Relaxed surfaces of TiCoSbO6 (Cmm2)

Miller indices refer to the conventional cell with roughly a = 6.4 Å, b = 6.4 Å, c = 9.1 Å. A slab's termination, or an adsorbate's site, needn't be the most stable one. Unless it was free, the lattice is the bulk crystal's, which may come from another functional.

A (100) slab (6 Co, 36 O, 6 Sb and 6 Ti atoms), relaxed in r2SCAN+U:
54
Lattice="6.3552 0 0 0 9.0663 0 0 0 23.7048" pbc="T T F"
O 6.348 2.961 7.381
O 6.347 5.919 7.416
O 6.347 8.998 7.367
Ti 6.348 1.46 8.397
O 1.982 1.441 8.536
O 4.358 1.444 8.535
O 4.344 7.471 8.548
O 2.017 4.447 8.594
O 4.324 4.447 8.595
O 1.997 7.473 8.55
Sb 6.348 7.477 8.583
Ti 3.173 0.004 8.75
Co 3.169 2.962 8.738
Sb 6.348 4.42 8.673
Co 3.171 5.934 8.726
O 6.345 2.909 9.943
O 6.35 8.963 9.916
O 6.348 5.977 9.969
O 3.168 2.917 10.564
O 3.167 5.957 10.565
O 3.174 9.01 10.61
Ti 6.353 0.036 11.858
O 1.249 1.462 11.86
Ti 3.177 1.497 11.857
O 5.092 1.463 11.861
Co 6.348 2.952 11.86
Sb 3.171 4.426 11.858
O 1.209 4.458 11.861
O 5.134 4.459 11.859
Co 6.348 5.958 11.86
O 1.236 7.463 11.862
Sb 3.171 7.473 11.857
O 5.104 7.46 11.862
O 3.172 9.01 13.103
O 3.168 2.918 13.152
O 3.169 5.958 13.151
O 6.345 2.909 13.775
O 6.35 5.977 13.75
O 6.35 8.963 13.805
Ti 3.17 0.001 14.962
Co 3.169 2.958 14.977
Sb 6.349 4.419 15.044
Co 3.171 5.932 14.988
O 2.017 4.445 15.124
O 4.325 4.444 15.117
Sb 6.347 7.476 15.137
O 1.981 1.44 15.178
O 4.357 1.44 15.182
O 1.996 7.472 15.168
O 4.343 7.471 15.167
Ti 6.348 1.459 15.317
O 6.347 2.957 16.337
O 6.347 5.916 16.303
O 6.347 8.999 16.352

A (100) slab (6 Co, 36 O, 6 Sb and 6 Ti atoms, net moment 16 μB), relaxed in r2SCAN+U:
54
Lattice="6.3552 0 0 0 9.0663 0 0 0 23.7048" pbc="T T F"
O 6.323 2.946 7.327
O 6.347 8.996 7.29
O 0.037 5.943 7.362
Ti 6.34 1.435 8.33
O 4.338 1.442 8.417
O 4.378 7.546 8.446
O 1.931 1.329 8.479
O 1.98 4.36 8.474
O 4.365 4.524 8.474
O 2.002 7.483 8.467
Sb 6.354 7.497 8.533
Co 3.139 2.916 8.639
Sb 6.354 4.423 8.605
Co 3.197 5.946 8.611
Ti 3.175 9.043 8.748
O 6.319 2.933 9.903
O 0.01 5.983 9.923
O 6.331 8.969 9.879
O 3.175 2.936 10.584
O 3.167 5.964 10.574
O 3.177 9.002 10.595
Ti 6.349 0.03 11.861
O 5.092 1.45 11.861
O 1.25 1.452 11.854
Ti 3.17 1.538 11.858
Co 6.349 2.968 11.857
Sb 3.171 4.445 11.86
O 1.204 4.47 11.85
O 5.137 4.464 11.86
Co 6.347 5.963 11.857
O 1.232 7.479 11.852
Sb 3.169 7.464 11.862
O 5.107 7.479 11.865
O 3.16 2.936 13.132
O 3.174 5.962 13.146
O 3.164 9.005 13.125
O 0.021 2.933 13.81
O 6.327 5.979 13.792
O 0.009 8.967 13.838
Ti 3.161 9.045 14.972
Co 3.214 2.913 15.081
Sb 6.347 4.42 15.11
Co 3.139 5.945 15.111
O 4.412 1.329 15.238
O 4.364 4.36 15.236
Sb 6.335 7.494 15.184
O 2.005 1.444 15.3
O 1.98 4.518 15.251
O 1.958 7.54 15.251
O 4.334 7.484 15.272
Ti 0 1.432 15.389
O 0.014 2.943 16.389
O 6.308 5.938 16.354
O 0.005 8.992 16.427

A (100) slab with H2O added as an adsorbate (6 Co, 2 H, 37 O, 6 Sb and 6 Ti atoms, net moment 8 μB), relaxed in r2SCAN+U with the first 18 atoms held:
57
Lattice="6.3552 0 0 0 9.0663 0 0 0 23.7048" pbc="T T F"
O 6.345 2.943 6.066
O 6.347 5.933 6.101
O 6.35 8.996 6.066
Ti 6.35 1.455 7.095
O 1.991 1.429 7.191
O 4.354 1.432 7.205
O 2.011 4.443 7.175
O 4.333 4.442 7.182
O 2.001 7.469 7.206
O 4.342 7.473 7.198
Co 3.171 2.936 7.319
Sb 6.35 4.42 7.345
Co 3.172 5.941 7.299
Sb 6.349 7.477 7.286
Ti 3.173 9.051 7.502
O 6.348 2.928 8.64
O 6.353 8.963 8.613
O 6.351 5.969 8.663
O 3.182 2.959 9.324
O 3.188 5.964 9.324
O 3.184 8.99 9.33
Ti 0.009 0.03 10.597
O 1.254 1.448 10.571
O 5.105 1.443 10.6
Ti 3.181 1.57 10.571
Co 0.004 2.962 10.596
O 1.207 4.462 10.596
Sb 3.181 4.458 10.621
O 5.154 4.461 10.622
Co 0.005 5.957 10.601
Sb 3.18 7.448 10.622
O 1.237 7.482 10.593
O 5.124 7.485 10.623
O 3.158 2.926 11.872
O 3.166 5.963 11.919
O 3.159 9.017 11.859
O 0.036 5.978 12.546
O 0.025 2.916 12.556
O 0.049 8.988 12.583
Ti 3.184 9.059 13.693
Co 3.181 2.929 13.842
Sb 0.012 4.417 13.833
O 4.348 4.417 13.93
Sb 0.016 7.501 13.899
O 4.378 7.531 13.928
O 2.003 1.441 14.046
O 4.373 1.428 13.987
Co 3.191 5.954 13.978
O 2.01 7.49 14.024
Ti 0.01 1.464 14.11
O 2.017 4.434 14.071
O 6.332 2.963 15.14
O 6.288 5.942 15.104
O 0.004 9.005 15.141
H 4.626 5.964 16.03
O 3.649 6.041 16.084
H 3.341 5.258 16.553

A (100) slab with H2O added as an adsorbate (6 Co, 2 H, 37 O, 6 Sb and 6 Ti atoms, net moment 8 μB), relaxed in r2SCAN+U with the first 18 atoms held:
57
Lattice="6.3552 0 0 0 9.0663 0 0 0 23.7048" pbc="T T F"
O 6.345 2.943 6.066
O 6.347 5.933 6.101
O 6.35 8.996 6.066
Ti 6.35 1.455 7.095
O 1.991 1.429 7.191
O 4.354 1.432 7.205
O 2.011 4.443 7.175
O 4.333 4.442 7.182
O 2.001 7.469 7.206
O 4.342 7.473 7.198
Co 3.171 2.936 7.319
Sb 6.35 4.42 7.345
Co 3.172 5.941 7.299
Sb 6.349 7.477 7.286
Ti 3.173 9.051 7.502
O 6.348 2.928 8.64
O 6.353 8.963 8.613
O 6.351 5.969 8.663
O 3.179 2.94 9.332
O 3.185 5.953 9.313
O 3.182 9.002 9.328
Ti 0.008 0.024 10.593
O 1.253 1.442 10.596
O 5.107 1.438 10.615
Ti 3.183 1.581 10.624
Co 0.003 2.961 10.6
Sb 3.179 4.446 10.613
O 1.206 4.459 10.595
O 5.152 4.458 10.616
Co 0.001 5.955 10.598
O 1.234 7.48 10.583
Sb 3.177 7.451 10.591
O 5.121 7.482 10.611
O 3.166 2.941 11.901
O 3.163 5.969 11.884
O 3.161 8.994 11.861
O 0.025 5.972 12.538
O 0.025 2.92 12.565
O 0.038 8.958 12.594
Ti 3.181 9.057 13.693
Sb 0.009 4.42 13.839
O 4.393 1.382 13.934
O 4.342 4.48 13.937
Co 3.178 5.946 13.893
Sb 0.005 7.47 13.919
O 1.998 1.422 14.036
Co 3.191 2.936 13.959
O 2.01 7.458 14.021
O 4.356 7.477 13.991
Ti 0.017 1.429 14.084
O 2.019 4.45 14.066
O 6.273 2.944 15.144
O 6.338 5.921 15.107
O 0.007 8.994 15.14
H 4.608 2.918 16.039
O 3.631 2.84 16.084
H 3.319 3.621 16.555

A (100) slab with H2O added as an adsorbate (6 Co, 2 H, 37 O, 6 Sb and 6 Ti atoms, net moment 8 μB), relaxed in r2SCAN+U with the first 18 atoms held:
57
Lattice="6.3552 0 0 0 9.0663 0 0 0 23.7048" pbc="T T F"
O 6.345 2.943 6.066
O 6.347 5.933 6.101
O 6.35 8.996 6.066
Ti 6.35 1.455 7.095
O 1.991 1.429 7.191
O 4.354 1.432 7.205
O 2.011 4.443 7.175
O 4.333 4.442 7.182
O 2.001 7.469 7.206
O 4.342 7.473 7.198
Co 3.171 2.936 7.319
Sb 6.35 4.42 7.345
Co 3.172 5.941 7.299
Sb 6.349 7.477 7.286
Ti 3.173 9.051 7.502
O 6.348 2.928 8.64
O 6.353 8.963 8.613
O 6.351 5.969 8.663
O 3.148 2.918 9.326
O 3.152 5.983 9.312
O 3.157 8.998 9.335
Ti 6.333 0.022 10.587
O 1.231 1.442 10.622
O 5.086 1.44 10.593
Ti 3.159 1.547 10.638
Co 6.338 2.962 10.587
Sb 3.164 4.449 10.563
O 1.189 4.459 10.605
O 5.136 4.455 10.559
Co 6.336 5.951 10.59
O 1.214 7.481 10.626
Sb 3.159 7.464 10.635
O 5.105 7.481 10.589
O 3.179 2.961 11.871
O 3.189 5.939 11.875
O 3.176 8.999 11.904
O 6.288 5.957 12.528
O 6.3 2.938 12.554
O 6.298 8.974 12.591
Ti 3.146 0.019 13.815
Co 3.155 2.965 13.833
Sb 6.328 4.427 13.847
O 1.953 1.483 13.891
Co 3.152 5.941 13.871
O 1.971 7.417 13.868
Sb 6.326 7.472 13.881
O 4.349 1.446 14
O 1.993 4.451 13.989
O 4.307 4.457 14.046
O 4.329 7.478 14.044
Ti 6.331 1.473 14.053
O 6.341 2.94 15.118
O 6.35 5.939 15.097
O 0.097 8.992 15.137
H 1.715 9.008 15.946
O 2.705 9.051 15.954
H 3.019 8.276 16.431

A (100) slab with H2O added as an adsorbate (6 Co, 2 H, 37 O, 6 Sb and 6 Ti atoms, net moment 8 μB), relaxed in r2SCAN+U with the first 18 atoms held:
57
Lattice="6.3552 0 0 0 9.0663 0 0 0 23.7048" pbc="T T F"
O 6.345 2.943 6.066
O 6.347 5.933 6.101
O 6.35 8.996 6.066
Ti 6.35 1.455 7.095
O 1.991 1.429 7.191
O 4.354 1.432 7.205
O 2.011 4.443 7.175
O 4.333 4.442 7.182
O 2.001 7.469 7.206
O 4.342 7.473 7.198
Co 3.171 2.936 7.319
Sb 6.35 4.42 7.345
Co 3.172 5.941 7.299
Sb 6.349 7.477 7.286
Ti 3.173 9.051 7.502
O 6.348 2.928 8.64
O 6.353 8.963 8.613
O 6.351 5.969 8.663
O 3.148 2.888 9.331
O 3.152 6.002 9.315
O 3.16 8.994 9.332
Sb 3.163 4.438 10.527
O 5.138 4.455 10.536
Ti 6.334 0.015 10.551
O 1.221 1.442 10.634
O 5.099 1.442 10.604
Co 6.334 2.964 10.553
O 1.186 4.452 10.58
Co 6.337 5.944 10.581
O 1.207 7.48 10.64
O 5.115 7.477 10.608
Ti 3.156 1.506 10.712
Sb 3.16 7.474 10.668
O 3.189 2.976 11.871
O 3.183 5.913 11.866
O 3.173 9.007 11.907
O 6.287 2.974 12.537
O 6.304 5.929 12.526
O 6.3 8.99 12.629
O 1.935 1.51 13.827
Co 3.155 2.966 13.825
Sb 6.336 7.45 13.841
Ti 0 1.568 13.858
Sb 6.329 4.45 13.893
Co 3.158 5.942 13.861
O 1.967 7.415 13.853
Ti 3.155 0.002 14.031
O 4.36 1.454 14.021
O 1.99 4.454 13.998
O 4.358 7.461 13.956
O 4.312 4.458 14.058
O 6.343 2.921 15.095
O 6.349 5.967 15.114
O 0.077 8.971 15.186
H 0.904 8.927 15.718
O 2.786 8.96 15.86
H 3.169 0.547 16.454

A (100) slab with NH3 added as an adsorbate (6 Co, 3 H, 1 N, 36 O, 6 Sb and 6 Ti atoms, net moment 8 μB), relaxed in r2SCAN+U with the first 18 atoms held:
58
Lattice="6.3552 0 0 0 9.0663 0 0 0 23.7048" pbc="T T F"
O 6.345 2.943 6.066
O 6.347 5.933 6.101
O 6.35 8.996 6.066
Ti 6.35 1.455 7.095
O 1.991 1.429 7.191
O 4.354 1.432 7.205
O 2.011 4.443 7.175
O 4.333 4.442 7.182
O 2.001 7.469 7.206
O 4.342 7.473 7.198
Co 3.171 2.936 7.319
Sb 6.35 4.42 7.345
Co 3.172 5.941 7.299
Sb 6.349 7.477 7.286
Ti 3.173 9.051 7.502
O 6.348 2.928 8.64
O 6.353 8.963 8.613
O 6.351 5.969 8.663
O 3.173 2.942 9.334
O 3.178 5.947 9.312
O 3.177 9.003 9.326
Ti 0.004 0.024 10.593
O 1.248 1.442 10.601
O 5.103 1.438 10.611
Ti 3.178 1.584 10.623
Co 6.352 2.96 10.602
Sb 3.173 4.444 10.622
O 1.201 4.459 10.606
O 5.147 4.458 10.616
Co 6.351 5.956 10.6
Sb 3.174 7.449 10.581
O 1.231 7.48 10.587
O 5.118 7.483 10.602
O 3.166 2.934 11.909
O 3.165 5.975 11.882
O 3.165 8.994 11.851
O 6.353 5.978 12.542
O 0.002 2.919 12.568
O 0.027 8.96 12.598
Ti 3.179 9.05 13.677
Sb 6.349 4.425 13.841
Co 3.168 5.949 13.886
Sb 6.352 7.476 13.926
O 1.995 1.412 14.038
O 4.389 1.362 13.979
Co 3.177 2.938 13.986
O 2 4.478 14.013
O 4.328 4.473 13.966
O 2.002 7.461 14.016
O 4.347 7.478 14.003
Ti 0.005 1.438 14.087
O 6.318 2.948 15.142
O 6.327 5.927 15.115
O 0.017 8.995 15.154
N 3.383 2.939 16.107
H 4.388 2.986 16.269
H 2.938 3.751 16.517
H 3.007 2.114 16.558

A (100) slab with NH3 added as an adsorbate (6 Co, 3 H, 1 N, 36 O, 6 Sb and 6 Ti atoms, net moment 8 μB), relaxed in r2SCAN+U with the first 18 atoms held:
58
Lattice="6.3552 0 0 0 9.0663 0 0 0 23.7048" pbc="T T F"
O 6.345 2.943 6.066
O 6.347 5.933 6.101
O 6.35 8.996 6.066
Ti 6.35 1.455 7.095
O 1.991 1.429 7.191
O 4.354 1.432 7.205
O 2.011 4.443 7.175
O 4.333 4.442 7.182
O 2.001 7.469 7.206
O 4.342 7.473 7.198
Co 3.171 2.936 7.319
Sb 6.35 4.42 7.345
Co 3.172 5.941 7.299
Sb 6.349 7.477 7.286
Ti 3.173 9.051 7.502
O 6.348 2.928 8.64
O 6.353 8.963 8.613
O 6.351 5.969 8.663
O 3.186 5.933 9.308
O 3.184 9.01 9.325
O 3.18 2.937 9.361
Ti 0.013 0.018 10.604
O 1.257 1.44 10.599
O 5.105 1.437 10.621
Ti 3.186 1.561 10.623
Co 0.004 2.958 10.608
Sb 3.18 4.444 10.639
O 1.209 4.456 10.606
O 5.15 4.455 10.627
Co 0.002 5.959 10.598
Sb 3.18 7.441 10.564
O 1.237 7.478 10.562
O 5.122 7.481 10.589
O 3.162 8.977 11.833
O 3.168 2.925 11.95
O 3.167 5.984 11.874
O 0.018 5.998 12.534
O 0.022 2.921 12.562
O 0.047 8.943 12.585
Ti 3.185 9.022 13.662
Sb 0.008 4.44 13.828
O 4.432 1.295 13.938
Co 3.213 2.921 13.874
O 4.357 4.501 13.891
Co 3.177 5.971 13.878
Sb 0.006 7.475 13.933
O 1.997 1.373 14.015
O 1.997 4.532 13.984
O 2.007 7.465 14.031
O 4.36 7.476 13.99
Ti 0.025 1.419 14.077
O 6.309 2.946 15.126
O 6.321 5.934 15.12
O 0.027 8.991 15.159
N 3.322 2.954 15.787
H 4.318 2.996 16.014
H 2.827 3.775 16.121
H 2.887 2.125 16.176

A (100) slab with NH3 added as an adsorbate (6 Co, 3 H, 1 N, 36 O, 6 Sb and 6 Ti atoms, net moment 8 μB), relaxed in r2SCAN+U with the first 18 atoms held:
58
Lattice="6.3552 0 0 0 9.0663 0 0 0 23.7048" pbc="T T F"
O 6.345 2.943 6.066
O 6.347 5.933 6.101
O 6.35 8.996 6.066
Ti 6.35 1.455 7.095
O 1.991 1.429 7.191
O 4.354 1.432 7.205
O 2.011 4.443 7.175
O 4.333 4.442 7.182
O 2.001 7.469 7.206
O 4.342 7.473 7.198
Co 3.171 2.936 7.319
Sb 6.35 4.42 7.345
Co 3.172 5.941 7.299
Sb 6.349 7.477 7.286
Ti 3.173 9.051 7.502
O 6.348 2.928 8.64
O 6.353 8.963 8.613
O 6.351 5.969 8.663
O 3.169 2.914 9.328
O 3.173 5.984 9.313
O 3.172 8.998 9.333
Ti 0.004 0.023 10.587
O 1.246 1.443 10.61
O 5.104 1.443 10.608
Ti 3.178 1.543 10.64
Co 6.35 2.963 10.588
Sb 3.172 4.447 10.56
O 1.199 4.457 10.581
O 5.146 4.457 10.588
Co 6.351 5.951 10.591
O 1.228 7.481 10.61
Sb 3.175 7.465 10.635
O 5.121 7.479 10.611
O 3.168 2.96 11.871
O 3.169 5.937 11.873
O 3.179 9 11.9
O 0.003 5.955 12.531
O 6.353 2.935 12.559
O 0 8.976 12.592
Ti 3.182 0.02 13.828
Co 3.171 2.969 13.826
Sb 6.35 4.424 13.85
Co 3.172 5.942 13.87
O 4.352 7.44 13.947
Sb 6.35 7.472 13.882
O 1.98 1.462 13.983
O 4.368 1.479 13.952
O 2.016 4.455 14.032
O 4.328 4.456 14.01
O 1.993 7.45 13.971
Ti 6.354 1.463 14.065
O 6.342 2.942 15.132
O 6.345 5.938 15.102
O 6.326 8.992 15.135
N 3.347 9.008 16.044
H 4.347 8.961 16.236
H 2.894 8.191 16.437
H 2.96 0.759 16.501

A (100) slab with NH3 added as an adsorbate (6 Co, 3 H, 1 N, 36 O, 6 Sb and 6 Ti atoms, net moment 8 μB), relaxed in r2SCAN+U with the first 18 atoms held:
58
Lattice="6.3552 0 0 0 9.0663 0 0 0 23.7048" pbc="T T F"
O 6.345 2.943 6.066
O 6.347 5.933 6.101
O 6.35 8.996 6.066
Ti 6.35 1.455 7.095
O 1.991 1.429 7.191
O 4.354 1.432 7.205
O 2.011 4.443 7.175
O 4.333 4.442 7.182
O 2.001 7.469 7.206
O 4.342 7.473 7.198
Co 3.171 2.936 7.319
Sb 6.35 4.42 7.345
Co 3.172 5.941 7.299
Sb 6.349 7.477 7.286
Ti 3.173 9.051 7.502
O 6.348 2.928 8.64
O 6.353 8.963 8.613
O 6.351 5.969 8.663
O 3.188 2.987 9.319
O 3.186 8.979 9.323
O 3.192 5.964 9.353
O 1.257 1.453 10.523
Ti 3.18 1.574 10.538
Ti 0.012 0.044 10.592
O 5.105 1.445 10.566
Co 0.006 2.954 10.584
O 1.209 4.467 10.619
Co 0.008 5.961 10.61
O 1.238 7.479 10.6
Sb 3.182 7.456 10.639
O 5.127 7.486 10.64
Sb 3.183 4.458 10.651
O 5.158 4.466 10.652
O 3.145 9.04 11.837
O 3.151 2.901 11.858
O 3.164 5.977 11.968
O 0.037 2.855 12.524
O 0.049 5.992 12.593
O 0.074 9.038 12.56
Ti 3.179 0.018 13.677
Co 3.181 2.908 13.834
Sb 0.018 4.354 13.777
O 4.386 4.356 13.845
Sb 0.026 7.57 13.868
O 4.419 7.623 13.876
O 4.377 1.425 13.99
O 1.987 4.388 14.004
Co 3.227 5.962 13.953
O 1.995 1.445 14.069
Ti 0.011 1.467 14.128
O 1.98 7.558 14.065
O 6.329 2.96 15.149
O 6.234 5.954 15.148
O 6.34 9.02 15.167
H 5.277 5.949 15.543
N 3.617 5.94 15.779
H 3.208 5.097 16.176
H 3.148 6.734 16.21

A (100) slab with NH3 added as an adsorbate (6 Co, 3 H, 1 N, 36 O, 6 Sb and 6 Ti atoms, net moment 10 μB), relaxed in r2SCAN+U with the first 18 atoms held:
58
Lattice="6.3552 0 0 0 9.0663 0 0 0 23.7048" pbc="T T F"
O 6.345 2.943 6.066
O 6.347 5.933 6.101
O 6.35 8.996 6.066
Ti 6.35 1.455 7.095
O 1.991 1.429 7.191
O 4.354 1.432 7.205
O 2.011 4.443 7.175
O 4.333 4.442 7.182
O 2.001 7.469 7.206
O 4.342 7.473 7.198
Co 3.171 2.936 7.319
Sb 6.35 4.42 7.345
Co 3.172 5.941 7.299
Sb 6.349 7.477 7.286
Ti 3.173 9.051 7.502
O 6.348 2.928 8.64
O 6.353 8.963 8.613
O 6.351 5.969 8.663
O 3.171 2.968 9.318
O 3.176 5.961 9.338
O 3.175 8.989 9.324
Ti 0 0.034 10.611
O 1.249 1.447 10.568
O 5.097 1.445 10.579
Ti 3.174 1.572 10.556
Co 6.351 2.958 10.6
O 1.203 4.465 10.618
Sb 3.173 4.453 10.627
O 5.143 4.463 10.626
Co 6.351 5.958 10.61
O 1.233 7.48 10.609
Sb 3.174 7.454 10.616
O 5.115 7.48 10.618
O 3.164 9.023 11.84
O 3.163 2.916 11.864
O 3.172 5.974 11.942
O 0.004 5.975 12.549
O 0.001 2.891 12.552
O 0.012 8.999 12.58
Ti 3.169 9.06 13.671
Co 3.171 2.889 13.841
Sb 6.35 4.394 13.83
O 4.349 4.353 13.937
Co 3.168 5.924 13.936
Sb 6.349 7.511 13.907
O 1.988 1.432 14.047
O 4.358 1.425 14.02
O 1.991 4.368 13.965
O 1.969 7.557 14.007
O 4.374 7.575 13.965
Ti 6.351 1.46 14.126
O 6.314 5.932 15.094
O 6.347 2.95 15.16
O 6.342 9.012 15.167
N 3.388 5.957 16.025
H 4.397 5.923 16.166
H 2.949 5.148 16.448
H 3.004 6.794 16.446

A (100) slab with NH3 added as an adsorbate (6 Co, 3 H, 1 N, 36 O, 6 Sb and 6 Ti atoms, net moment 8 μB), relaxed in r2SCAN+U with the first 18 atoms held:
58
Lattice="6.3552 0 0 0 9.0663 0 0 0 23.7048" pbc="T T F"
O 6.345 2.943 6.066
O 6.347 5.933 6.101
O 6.35 8.996 6.066
Ti 6.35 1.455 7.095
O 1.991 1.429 7.191
O 4.354 1.432 7.205
O 2.011 4.443 7.175
O 4.333 4.442 7.182
O 2.001 7.469 7.206
O 4.342 7.473 7.198
Co 3.171 2.936 7.319
Sb 6.35 4.42 7.345
Co 3.172 5.941 7.299
Sb 6.349 7.477 7.286
Ti 3.173 9.051 7.502
O 6.348 2.928 8.64
O 6.353 8.963 8.613
O 6.351 5.969 8.663
O 3.177 2.975 9.317
O 3.18 5.962 9.35
O 3.179 8.985 9.324
Ti 3.175 1.57 10.546
Ti 0.008 0.038 10.609
O 5.102 1.444 10.579
O 1.252 1.453 10.557
Co 6.35 2.96 10.598
O 1.204 4.467 10.619
Sb 3.175 4.452 10.636
O 5.145 4.466 10.63
Co 6.354 5.961 10.608
O 1.237 7.479 10.601
Sb 3.176 7.456 10.628
O 5.118 7.484 10.627
O 3.162 9.033 11.836
O 3.16 2.908 11.861
O 3.166 5.972 11.97
O 6.342 2.896 12.548
O 0.015 5.989 12.542
O 0.069 9.006 12.574
Ti 3.206 0.016 13.671
Co 3.153 2.915 13.83
Sb 6.345 4.407 13.821
O 4.324 4.408 13.892
Co 3.186 5.95 13.901
Sb 0.03 7.518 13.898
O 4.418 7.64 13.947
O 4.371 1.438 13.994
O 1.962 4.352 14.004
O 2.022 7.508 14.009
O 1.993 1.445 14.061
Ti 0.011 1.471 14.12
O 6.304 5.946 15.091
O 6.284 2.963 15.151
O 0.05 9.015 15.159
N 3.426 5.941 15.861
H 4.443 5.931 15.983
H 3.001 5.104 16.243
H 3.008 6.762 16.283

A (100) slab with NH3 added as an adsorbate (6 Co, 3 H, 1 N, 36 O, 6 Sb and 6 Ti atoms, net moment 6 μB), relaxed in r2SCAN+U with the first 18 atoms held:
58
Lattice="6.3552 0 0 0 9.0663 0 0 0 23.7048" pbc="T T F"
O 6.345 2.943 6.066
O 6.347 5.933 6.101
O 6.35 8.996 6.066
Ti 6.35 1.455 7.095
O 1.991 1.429 7.191
O 4.354 1.432 7.205
O 2.011 4.443 7.175
O 4.333 4.442 7.182
O 2.001 7.469 7.206
O 4.342 7.473 7.198
Co 3.171 2.936 7.319
Sb 6.35 4.42 7.345
Co 3.172 5.941 7.299
Sb 6.349 7.477 7.286
Ti 3.173 9.051 7.502
O 6.348 2.928 8.64
O 6.353 8.963 8.613
O 6.351 5.969 8.663
O 3.177 2.976 9.319
O 3.182 5.964 9.35
O 3.179 8.984 9.326
Ti 3.18 1.572 10.541
Ti 0.005 0.035 10.6
O 1.252 1.448 10.563
O 5.102 1.446 10.578
Co 0.002 2.962 10.594
O 1.207 4.465 10.608
Sb 3.179 4.457 10.641
O 5.15 4.465 10.625
Co 0.003 5.96 10.602
O 1.236 7.485 10.602
Sb 3.178 7.452 10.635
O 5.119 7.483 10.619
O 3.169 9.033 11.842
O 3.166 2.911 11.862
O 3.165 5.969 11.959
O 0.012 2.905 12.549
O 0.021 5.987 12.532
O 0.021 8.999 12.576
Ti 3.183 0.008 13.671
Co 3.183 2.945 13.823
Sb 0.01 4.42 13.813
O 4.355 4.425 13.921
Co 3.191 5.957 13.91
Sb 0.008 7.505 13.889
O 4.367 7.524 13.935
O 2.001 1.444 14.033
O 4.371 1.441 14.005
O 2.018 4.432 13.97
O 2.004 7.517 13.978
Ti 0.007 1.471 14.106
O 0 2.972 15.133
O 6.332 5.944 15.09
O 0 9.005 15.142
N 3.292 5.937 15.816
H 4.284 5.897 16.052
H 2.804 5.119 16.164
H 2.86 6.766 16.209

A (100) slab (6 Co, 36 O, 6 Sb and 6 Ti atoms, net moment 8 μB), relaxed in r2SCAN+U with the first 18 atoms held:
54
Lattice="6.3552 0 0 0 9.0663 0 0 0 23.7048" pbc="T T F"
O 6.345 2.943 6.066
O 6.347 5.933 6.101
O 6.35 8.996 6.066
Ti 6.35 1.455 7.095
O 1.991 1.429 7.191
O 4.354 1.432 7.205
O 2.011 4.443 7.175
O 4.333 4.442 7.182
O 2.001 7.469 7.206
O 4.342 7.473 7.198
Co 3.171 2.936 7.319
Sb 6.35 4.42 7.345
Co 3.172 5.941 7.299
Sb 6.349 7.477 7.286
Ti 3.173 9.051 7.502
O 6.348 2.928 8.64
O 6.353 8.963 8.613
O 6.351 5.969 8.663
O 3.168 2.945 9.326
O 3.172 5.962 9.314
O 3.174 8.998 9.331
Ti 6.353 0.024 10.604
O 1.249 1.441 10.602
O 5.098 1.442 10.601
Ti 3.175 1.571 10.595
Co 6.35 2.963 10.601
O 1.2 4.46 10.604
Sb 3.172 4.453 10.605
O 5.144 4.46 10.603
Co 6.349 5.955 10.602
O 1.231 7.483 10.601
Sb 3.173 7.451 10.605
O 5.115 7.481 10.601
O 3.169 2.939 11.881
O 3.172 5.963 11.892
O 3.175 9.003 11.869
O 6.351 5.971 12.539
O 6.348 2.928 12.561
O 6.353 8.963 12.59
Ti 3.174 9.056 13.702
Co 3.173 2.939 13.864
Sb 6.353 4.422 13.852
Co 3.174 5.941 13.913
Sb 6.35 7.479 13.92
O 1.991 1.426 14.016
O 4.358 1.427 14.008
O 2.021 4.447 14.021
O 4.328 4.448 14.012
O 2.003 7.47 13.998
O 4.344 7.474 14.01
Ti 6.351 1.454 14.111
O 6.348 2.95 15.133
O 6.35 5.93 15.1
O 0 8.998 15.14
